Relaxed point defects in Hf2C (P-3m1)

Each is one defect in a periodic cell, named by the atoms that it adds and removes. Nearby atoms may have rearranged, and its site needn't be the most stable one. Unless it was free, the lattice is the bulk crystal's, which may come from another functional.

One interstitial O atom (C24Hf48O), relaxed in r2SCAN with the lattice free:
73
Lattice="0 0 10.6092 9.8297 5.6752 0 -9.8297 5.6752 0" pbc="T T T"
C -4.915 2.838 0.011
C -1.636 2.833 0.007
C 1.639 2.833 0.007
C -6.555 5.675 0.007
C -3.275 5.674 0.007
C 0.002 5.672 0.011
C 3.278 5.674 0.007
C 6.558 5.675 0.007
C -4.911 8.513 0.011
C -1.634 8.514 0.007
C 1.637 8.514 0.007
Hf -3.278 1.892 1.26
Hf 0.002 1.853 1.273
Hf -8.222 4.747 1.273
Hf -4.915 4.732 1.273
Hf -1.64 4.725 1.273
Hf 1.643 4.725 1.273
Hf 4.918 4.732 1.273
Hf -6.548 7.568 1.26
Hf -3.27 7.565 1.273
Hf 0.002 7.562 1.26
Hf 3.274 7.565 1.273
Hf -1.604 10.422 1.273
O -9.828 5.674 2.657
Hf -1.604 0.926 4.041
Hf -3.27 3.783 4.041
Hf 3.274 3.783 4.041
Hf -8.222 6.601 4.041
Hf -4.915 6.616 4.041
Hf -1.64 6.624 4.041
Hf 1.643 6.624 4.041
Hf 4.918 6.616 4.041
Hf 0.002 9.495 4.041
Hf -6.548 3.78 4.054
Hf 0.002 3.786 4.054
Hf -3.278 9.456 4.054
C -4.911 2.835 5.303
C -1.634 2.834 5.307
C 1.637 2.834 5.307
C -6.555 5.673 5.307
C -3.275 5.674 5.307
C 0.002 5.676 5.303
C 3.278 5.674 5.307
C 6.558 5.673 5.307
C -4.915 8.51 5.303
C -1.636 8.515 5.307
C 1.639 8.515 5.307
C -9.828 5.674 5.396
Hf -3.27 1.888 6.555
Hf 0.002 1.899 6.577
Hf -8.183 4.724 6.577
Hf -4.913 4.727 6.568
Hf -1.636 4.729 6.568
Hf 1.639 4.729 6.568
Hf 4.916 4.727 6.568
Hf -6.556 7.563 6.555
Hf -3.276 7.566 6.568
Hf 0.002 7.571 6.555
Hf 3.279 7.566 6.568
Hf -1.644 10.399 6.577
Hf -1.644 0.949 9.347
Hf -8.183 6.624 9.347
Hf 0.002 9.449 9.347
Hf -6.556 3.785 9.368
Hf -3.276 3.782 9.356
Hf 0.002 3.777 9.368
Hf 3.279 3.782 9.356
Hf -4.913 6.621 9.356
Hf -1.636 6.62 9.356
Hf 1.639 6.62 9.356
Hf 4.916 6.621 9.356
Hf -3.27 9.46 9.368
C -9.828 5.674 10.527

One interstitial F atom (C24FHf48), relaxed in r2SCAN with the lattice free:
73
Lattice="0 0 10.6228 9.8404 5.6813 0 -9.8404 5.6813 0" pbc="T T T"
C -4.91 2.835 0.018
C -1.634 2.843 0.005
C 1.637 2.843 0.005
C -6.558 5.675 0.005
C -3.279 5.68 0.014
C 0.002 5.69 0.018
C 3.282 5.68 0.014
C 6.561 5.675 0.005
C -4.927 8.516 0.018
C -1.643 8.523 0.005
C 1.647 8.523 0.005
Hf 0.002 1.91 1.241
Hf -8.183 4.724 1.241
Hf -1.654 10.406 1.241
Hf -3.268 1.886 1.267
Hf -4.915 4.729 1.274
Hf -1.636 4.738 1.274
Hf 1.64 4.738 1.274
Hf 4.918 4.729 1.274
Hf -6.569 7.568 1.267
Hf -3.284 7.573 1.274
Hf 0.002 7.586 1.267
Hf 3.287 7.573 1.274
F -9.839 5.68 2.669
Hf -1.654 0.955 4.096
Hf -6.569 3.793 4.07
Hf -3.284 3.787 4.063
Hf 0.002 3.774 4.07
Hf 3.287 3.787 4.063
Hf -8.183 6.636 4.096
Hf -4.915 6.631 4.063
Hf -1.636 6.622 4.063
Hf 1.64 6.622 4.063
Hf 4.918 6.631 4.063
Hf -3.268 9.474 4.07
Hf 0.002 9.45 4.096
C -4.927 2.844 5.32
C -1.643 2.837 5.332
C 1.647 2.837 5.332
C -6.558 5.686 5.332
C -3.279 5.68 5.323
C 0.002 5.671 5.32
C 3.282 5.68 5.323
C 6.561 5.686 5.332
C -4.91 8.526 5.32
C -1.634 8.518 5.332
C 1.637 8.518 5.332
C -9.839 5.68 5.373
Hf -3.287 1.898 6.59
Hf 0.002 1.895 6.601
Hf -8.197 4.732 6.601
Hf -4.919 4.736 6.586
Hf -1.64 4.732 6.586
Hf 1.643 4.732 6.586
Hf 4.922 4.736 6.586
Hf -6.55 7.579 6.59
Hf -3.276 7.573 6.586
Hf 0.002 7.564 6.59
Hf 3.279 7.574 6.586
Hf -1.641 10.414 6.601
Hf -1.64 0.947 9.359
Hf -6.55 3.781 9.37
Hf -3.276 3.787 9.374
Hf 0.002 3.797 9.37
Hf 3.279 3.787 9.374
Hf -8.197 6.628 9.359
Hf -4.919 6.625 9.374
Hf -1.64 6.629 9.374
Hf 1.643 6.629 9.374
Hf 4.922 6.625 9.374
Hf -3.287 9.463 9.37
Hf 0.002 9.465 9.359
C -9.839 5.68 10.587

One interstitial B atom (BC24Hf48), relaxed in r2SCAN with the lattice free:
73
Lattice="0.0002 0.9584 10.7296 9.8509 5.6631 0.5065 -9.8504 5.6638 0.5068" pbc="T T T"
C -1.637 8.032 0.721
C 4.924 8.032 0.721
Hf 0.032 1.3 1.333
Hf -1.642 4.138 1.593
Hf 1.643 4.145 1.58
Hf 4.929 4.138 1.592
Hf -4.927 4.152 1.583
Hf -6.596 6.963 1.839
Hf -3.29 6.985 1.848
Hf 0.011 6.98 1.849
Hf 3.277 6.979 1.849
Hf 6.577 6.985 1.848
Hf -1.637 9.815 2.09
Hf 1.644 9.847 2.1
B -8.207 5.911 3.174
Hf 1.643 1.975 4.249
Hf -1.637 2.007 4.259
Hf -3.29 4.838 4.501
Hf 0.011 4.843 4.5
Hf 3.277 4.843 4.5
Hf 6.577 4.837 4.501
Hf -6.596 4.86 4.509
Hf -4.927 7.671 4.766
Hf -1.642 7.684 4.756
Hf 1.644 7.677 4.768
Hf 4.929 7.684 4.756
Hf 0.033 10.523 5.016
C -0.005 0.96 5.418
C -4.912 3.783 5.648
C -1.637 3.791 5.628
C 1.644 3.802 5.645
C 4.924 3.79 5.628
C -6.558 6.624 5.925
C -3.286 6.62 5.885
C 0.001 6.627 5.886
C 3.287 6.627 5.886
C 6.573 6.619 5.885
C -1.651 9.446 6.154
C 1.644 9.439 6.178
Hf -3.278 2.728 6.835
Hf 0.005 2.74 6.835
Hf 3.282 2.74 6.835
Hf -8.207 5.557 7.119
Hf -4.923 5.557 7.09
Hf -1.641 5.566 7.075
Hf 1.644 5.566 7.088
Hf 4.928 5.566 7.075
Hf 8.211 5.556 7.089
Hf -3.286 8.392 7.342
Hf -0.007 8.395 7.345
Hf 3.295 8.394 7.345
Hf -3.286 4.389 9.736
Hf -0.008 4.386 9.733
Hf 3.295 4.386 9.733
Hf -8.207 7.224 9.96
Hf -4.923 7.224 9.989
Hf -1.641 7.215 10.003
Hf 1.644 7.214 9.99
Hf 4.928 7.215 10.003
Hf 8.211 7.224 9.989
Hf 0.005 10.041 10.244
Hf 3.283 10.041 10.243
Hf -3.277 10.053 10.243
C -1.651 3.335 10.924
C 1.644 3.341 10.9
C -6.558 6.157 11.154
C -3.286 6.161 11.193
C 0.001 6.154 11.192
C 3.287 6.154 11.192
C 6.573 6.161 11.193
C -4.912 8.998 11.431
C 1.644 8.978 11.434
C -0.005 11.821 11.66

One interstitial H atom (C24HHf48), relaxed in r2SCAN with the lattice free:
73
Lattice="0 0 10.6089 9.8454 5.6842 0 -9.8454 5.6842 0" pbc="T T T"
Hf -3.283 1.897 1.241
Hf 0.001 1.892 1.232
Hf -4.923 4.734 1.245
Hf -1.646 4.733 1.241
Hf 1.642 4.731 1.245
Hf 4.931 4.733 1.241
Hf -6.562 7.576 1.232
Hf -3.277 7.581 1.241
Hf 0.005 7.57 1.241
Hf 3.28 7.57 1.241
Hf -1.637 10.419 1.245
Hf 1.642 10.417 1.232
H -8.203 6.628 2.028
Hf -6.555 3.784 4.035
Hf -3.284 3.788 4.035
Hf 0.003 3.793 4.035
Hf 3.282 3.793 4.035
Hf -8.203 6.628 4.029
Hf -4.916 6.623 4.035
Hf -1.639 6.628 4.035
Hf 1.642 6.624 4.035
Hf 4.924 6.628 4.035
Hf 8.2 6.623 4.035
Hf -3.276 9.472 4.035
Hf -0.005 9.468 4.035
C -1.637 2.837 5.288
C 1.642 2.837 5.287
C -9.842 5.682 5.287
C -6.563 5.682 5.287
C -3.28 5.68 5.294
C 0.002 5.681 5.294
C 3.283 5.681 5.294
C 6.565 5.68 5.294
C -4.924 8.521 5.288
C -1.64 8.523 5.294
C 1.642 8.526 5.288
C 4.925 8.523 5.294
Hf 0 1.892 6.551
Hf -4.924 4.735 6.554
Hf -1.64 4.733 6.551
Hf 1.642 4.73 6.554
Hf 4.925 4.733 6.551
Hf -6.561 7.576 6.551
Hf -3.28 7.576 6.551
Hf 0.002 7.575 6.551
Hf 3.283 7.575 6.551
Hf 6.565 7.576 6.551
Hf -1.637 10.419 6.554
Hf 1.642 10.416 6.551
Hf -1.639 0.947 9.335
Hf -3.287 3.79 9.333
Hf -0.001 3.784 9.335
Hf 3.286 3.784 9.335
Hf -8.203 6.628 9.304
Hf -4.921 6.631 9.335
Hf -1.639 6.628 9.334
Hf 1.642 6.621 9.333
Hf 4.924 6.628 9.334
Hf -3.274 9.474 9.333
Hf 0.004 9.468 9.335
Hf 3.281 9.468 9.335
C -1.652 2.846 10.59
C 1.642 2.83 10.592
C -9.836 5.685 10.592
C -6.57 5.685 10.592
C -3.28 5.685 10.594
C -0.002 5.679 10.594
C 3.287 5.679 10.594
C 6.565 5.685 10.594
C -4.908 8.53 10.59
C -1.636 8.521 10.594
C 1.642 8.508 10.59
C 4.921 8.521 10.594

One interstitial Be atom (BeC24Hf48), relaxed in r2SCAN with the lattice free:
73
Lattice="0 0 10.6204 9.8728 5.7001 0 -9.8728 5.7001 0" pbc="T T T"
C -4.942 2.853 0.006
C -1.667 2.851 0.001
C 1.67 2.851 0.001
C -6.567 5.718 0.001
C -3.289 5.699 0.011
C 0.002 5.691 0.006
C 3.292 5.699 0.011
C 6.57 5.718 0.001
C -1.634 8.528 0.001
C 1.638 8.528 0.001
C -4.928 8.553 0.006
C -9.871 5.699 0.062
Hf 0.002 1.979 1.229
Hf -8.156 4.709 1.229
Hf -1.713 10.409 1.229
Hf -3.306 1.909 1.252
Hf -1.645 4.744 1.263
Hf 1.649 4.744 1.263
Hf -4.939 4.753 1.263
Hf 4.942 4.753 1.263
Hf -6.564 7.609 1.252
Hf -3.284 7.6 1.263
Hf 0.002 7.58 1.252
Hf 3.287 7.6 1.263
Be -9.871 5.699 2.668
Hf -1.713 0.989 4.107
Hf -6.564 3.789 4.084
Hf -3.284 3.798 4.073
Hf 0.002 3.818 4.084
Hf 3.287 3.798 4.073
Hf -4.939 6.645 4.073
Hf 4.942 6.645 4.073
Hf -8.156 6.689 4.107
Hf -1.645 6.654 4.073
Hf 1.649 6.654 4.073
Hf 0.002 9.419 4.107
Hf -3.306 9.489 4.084
C -4.928 2.845 5.33
C -1.634 2.87 5.335
C 1.638 2.87 5.335
C -9.871 5.699 5.274
C -6.567 5.68 5.335
C -3.289 5.699 5.325
C 0.002 5.707 5.33
C 3.292 5.699 5.325
C 6.57 5.68 5.335
C -4.942 8.545 5.33
C -1.667 8.547 5.335
C 1.67 8.547 5.335
Hf -3.298 1.904 6.601
Hf 0.002 1.895 6.587
Hf -4.926 4.746 6.591
Hf 4.929 4.746 6.591
Hf -8.229 4.751 6.587
Hf -1.646 4.758 6.591
Hf 1.649 4.758 6.591
Hf -6.571 7.604 6.601
Hf -3.297 7.593 6.591
Hf 0.002 7.589 6.601
Hf 3.3 7.593 6.591
Hf -1.641 10.451 6.587
Hf -1.641 0.947 9.37
Hf -6.571 3.794 9.355
Hf -3.297 3.805 9.365
Hf 0.002 3.809 9.355
Hf 3.3 3.805 9.365
Hf -8.229 6.647 9.37
Hf -1.646 6.639 9.365
Hf 1.649 6.639 9.365
Hf -4.926 6.652 9.365
Hf 4.929 6.652 9.365
Hf -3.298 9.494 9.355
Hf 0.002 9.503 9.37
